Relaxed structures from a DFT study of Pd on Ga's site in GaN (P63mc)

They can include metastable forms and reference structures, such as a clean host or a free molecule. Learned potentials proposed many of the starting structures, and made any amorphous part.

A periodic cell (Ga149N150Pd, charge -1, net moment 2 μB), relaxed in r2SCAN:
300
Lattice="15.919 0 0 -7.9595 13.7863 0 0 0 15.5531" pbc="T T T"
Ga 6.39 1.841 0.003
Ga 9.546 1.842 0.003
Ga 12.717 1.848 0.006
Ga -1.609 4.607 0.006
Ga 1.584 4.594 -0.001
Ga 7.956 4.6 0.001
Ga 11.136 4.6 0.001
Ga -3.19 7.356 0.003
Ga 3.185 7.356 0.001
Ga 6.366 7.354 0
Ga 9.546 7.354 0.001
Ga -4.767 10.089 0.003
Ga 1.593 10.11 -0.001
Ga 4.774 10.108 0.001
Ga 6.366 12.875 -0.001
N 3.191 1.837 1.954
N 6.372 1.841 1.959
N 9.546 1.842 1.958
N 12.72 1.844 1.961
N -1.604 4.606 1.961
N 1.589 4.599 1.956
N 4.773 4.596 1.954
N 7.956 4.599 1.955
N 11.137 4.599 1.957
N -3.19 7.356 1.958
N -0.002 7.354 1.954
N 3.184 7.355 1.956
N 6.365 7.354 1.955
N 9.547 7.354 1.955
N -4.776 10.104 1.959
N -1.593 10.109 1.954
N 1.591 10.111 1.954
N 4.774 10.109 1.956
N 7.957 10.112 1.954
N -6.363 12.862 1.954
N -3.182 12.867 1.951
N 0 12.868 1.954
N 3.182 12.869 1.954
N 6.363 12.868 1.956
N -0.015 1.847 2.113
Ga 1.589 0.921 2.588
Ga 4.776 0.919 2.589
Ga 7.959 0.92 2.595
Ga 11.139 0.922 2.593
Ga 14.316 0.925 2.597
Ga -0.011 3.684 2.597
Ga 3.176 3.672 2.587
Ga 6.364 3.678 2.592
Ga 9.548 3.679 2.593
Ga 12.733 3.678 2.595
Ga -1.596 6.437 2.593
Ga 1.59 6.432 2.589
Ga 4.773 6.433 2.591
Ga 7.956 6.436 2.593
Ga 11.14 6.436 2.593
Ga -3.185 9.191 2.595
Ga -0.001 9.19 2.59
Ga 3.183 9.192 2.593
Ga 6.367 9.194 2.591
Ga 9.548 9.193 2.592
Ga -4.776 11.948 2.589
Ga -1.593 11.949 2.588
Ga 1.592 11.949 2.59
Ga 4.776 11.951 2.589
Ga 7.959 11.957 2.587
N 4.779 0.919 4.545
N 7.958 0.919 4.549
N 11.137 0.92 4.549
N 3.182 3.678 4.546
N 6.366 3.678 4.546
N 9.548 3.678 4.548
N -1.595 6.44 4.549
N 1.592 6.438 4.546
N 4.774 6.435 4.546
N 7.957 6.435 4.547
N 11.14 6.436 4.548
N -3.184 9.192 4.549
N -0.001 9.193 4.546
N 3.182 9.192 4.547
N 6.366 9.191 4.546
N 9.549 9.191 4.546
N -4.774 11.946 4.545
N -1.591 11.948 4.544
N 1.59 11.948 4.546
N 4.772 11.946 4.546
N 7.958 11.949 4.546
N 1.601 0.914 4.558
N 14.31 0.913 4.565
N -0.003 3.694 4.565
N 12.731 3.679 4.552
Ga -0.003 1.84 5.164
Ga 3.184 1.838 5.183
Ga 6.367 1.839 5.183
Ga 9.549 1.839 5.186
Ga 12.73 1.839 5.189
Ga -1.595 4.6 5.189
Ga 1.59 4.599 5.186
Ga 4.772 4.596 5.181
Ga 7.957 4.597 5.185
Ga 11.141 4.597 5.185
Ga -3.186 7.355 5.186
Ga -0.001 7.354 5.184
Ga 3.182 7.354 5.184
Ga 6.365 7.354 5.184
Ga 9.549 7.355 5.185
Ga -4.777 10.111 5.183
Ga -1.592 10.111 5.184
Ga 1.591 10.111 5.184
Ga 4.774 10.111 5.184
Ga 7.958 10.113 5.181
Ga -6.367 12.868 5.183
Ga -3.184 12.868 5.18
Ga -0.001 12.867 5.184
Ga 3.182 12.868 5.184
Ga 6.364 12.867 5.186
N -0.001 1.839 7.129
N 3.186 1.84 7.138
N 6.369 1.84 7.136
N 9.549 1.84 7.139
N 12.73 1.84 7.143
N -1.596 4.599 7.143
N 1.593 4.599 7.14
N 4.777 4.598 7.135
N 7.958 4.597 7.138
N 11.139 4.598 7.138
N -3.186 7.354 7.139
N -0.001 7.355 7.137
N 3.183 7.354 7.138
N 6.366 7.354 7.138
N 9.549 7.354 7.138
N -4.777 10.109 7.136
N -1.592 10.111 7.138
N 1.591 10.111 7.138
N 4.774 10.11 7.137
N 7.958 10.108 7.135
N -6.368 12.864 7.138
N -3.182 12.867 7.134
N -0.001 12.867 7.138
N 3.182 12.867 7.137
N 6.365 12.865 7.14
Ga 1.589 0.921 7.77
Ga 4.777 0.918 7.773
Ga 7.959 0.92 7.777
Ga 11.141 0.919 7.777
Ga 14.329 0.922 7.772
Ga -0.001 3.674 7.772
Ga 3.184 3.679 7.772
Ga 6.366 3.677 7.776
Ga 9.549 3.678 7.778
Ga 12.731 3.679 7.776
Ga -1.593 6.436 7.777
Ga 1.591 6.435 7.777
Ga 4.774 6.434 7.777
Ga 7.958 6.435 7.778
Ga 11.141 6.435 7.778
Ga -3.185 9.192 7.777
Ga -0.001 9.191 7.778
Ga 3.183 9.192 7.777
Ga 6.366 9.192 7.777
Ga 9.55 9.192 7.776
Ga -4.775 11.948 7.773
Ga -1.593 11.949 7.778
Ga 1.591 11.949 7.778
Ga 4.774 11.949 7.777
Ga 7.958 11.947 7.772
N 1.593 0.918 9.722
N 4.781 0.916 9.722
N 7.96 0.919 9.729
N 11.14 0.918 9.728
N 14.327 0.92 9.726
N -0.001 3.676 9.726
N 3.186 3.681 9.72
N 6.367 3.677 9.728
N 9.549 3.678 9.73
N 12.73 3.679 9.724
N -1.593 6.437 9.728
N 1.591 6.437 9.728
N 4.775 6.435 9.729
N 7.958 6.435 9.73
N 11.141 6.435 9.73
N -3.183 9.191 9.729
N 0 9.191 9.731
N 3.183 9.192 9.73
N 6.366 9.191 9.729
N 9.55 9.191 9.728
N -4.77 11.945 9.722
N -1.591 11.948 9.73
N 1.592 11.948 9.731
N 4.773 11.948 9.728
N 7.957 11.944 9.72
Ga 0.002 1.837 10.376
Ga 3.189 1.841 10.355
Ga 6.368 1.838 10.369
Ga 9.552 1.839 10.37
Ga 12.734 1.841 10.364
Ga -1.595 4.596 10.364
Ga 1.592 4.595 10.365
Ga 4.774 4.596 10.37
Ga 7.958 4.596 10.37
Ga 11.142 4.596 10.371
Ga -3.184 7.353 10.37
Ga -0.001 7.352 10.373
Ga 3.182 7.353 10.371
Ga 6.366 7.354 10.37
Ga 9.55 7.354 10.37
Ga -4.775 10.11 10.369
Ga -1.592 10.11 10.371
Ga 1.591 10.11 10.371
Ga 4.775 10.112 10.371
Ga 7.959 10.112 10.37
Ga -6.367 12.861 10.355
Ga -3.185 12.868 10.371
Ga 0 12.868 10.371
Ga 3.184 12.869 10.373
Ga 6.368 12.868 10.365
N 0.008 1.834 12.329
N 3.205 1.848 12.292
N 6.373 1.84 12.318
N 9.551 1.841 12.32
N 12.727 1.846 12.307
N -1.603 4.599 12.306
N 1.597 4.598 12.309
N 4.777 4.598 12.321
N 7.958 4.598 12.322
N 11.138 4.599 12.322
N -3.186 7.352 12.32
N -0.001 7.351 12.324
N 3.183 7.354 12.322
N 6.366 7.354 12.322
N 9.549 7.353 12.322
N -4.774 10.104 12.318
N -1.592 10.109 12.323
N 1.592 10.11 12.323
N 4.775 10.11 12.322
N 7.958 10.107 12.321
N -6.366 12.844 12.292
N -3.184 12.867 12.322
N 0.001 12.868 12.323
N 3.185 12.87 12.324
N 6.368 12.862 12.309
Ga 1.628 0.899 12.945
Ga 4.778 0.922 12.968
Ga 7.962 0.921 12.962
Ga 11.146 0.925 12.967
Ga 14.319 0.919 12.963
Ga -0.004 3.684 12.963
Ga 3.181 3.672 12.958
Ga 6.366 3.676 12.962
Ga 9.55 3.677 12.963
Ga 12.735 3.677 12.962
Ga -1.595 6.429 12.967
Ga 1.592 6.428 12.966
Ga 4.774 6.434 12.962
Ga 7.958 6.435 12.961
Ga 11.142 6.435 12.963
Ga -3.184 9.189 12.962
Ga 0 9.189 12.964
Ga 3.184 9.191 12.963
Ga 6.367 9.193 12.962
Ga 9.551 9.193 12.962
Ga -4.777 11.945 12.968
Ga -1.593 11.949 12.964
Ga 1.594 11.95 12.964
Ga 4.78 11.951 12.966
Ga 7.962 11.953 12.958
N 1.862 0.763 14.81
N 4.838 0.919 14.915
N 7.969 0.918 14.914
N 11.113 0.923 14.916
N 14.169 0.861 14.869
N 3.186 3.675 14.911
N 6.37 3.681 14.915
N 9.544 3.681 14.916
N 12.718 3.686 14.914
N -0.029 3.844 14.869
N 1.602 6.449 14.916
N 4.777 6.435 14.915
N 7.956 6.436 14.914
N 11.135 6.438 14.916
N -1.611 6.459 14.916
N -3.178 9.183 14.914
N 0.002 9.191 14.916
N 3.184 9.191 14.915
N 6.367 9.189 14.915
N 9.549 9.187 14.915
N -4.744 11.895 14.915
N -1.583 11.943 14.915
N 1.593 11.946 14.916
N 4.768 11.932 14.916
N 7.962 11.946 14.911
Pd 0.071 1.798 15.522
Ga 3.22 1.825 15.546
Ga -0.003 7.347 15.549
Ga -6.338 12.843 15.546
Ga -3.183 12.867 15.543
Ga 3.187 12.873 15.549
Ga 4.771 4.594 15.551
Ga -1.591 10.108 15.551
Ga 7.959 10.115 15.551
Ga 0.003 12.868 15.551
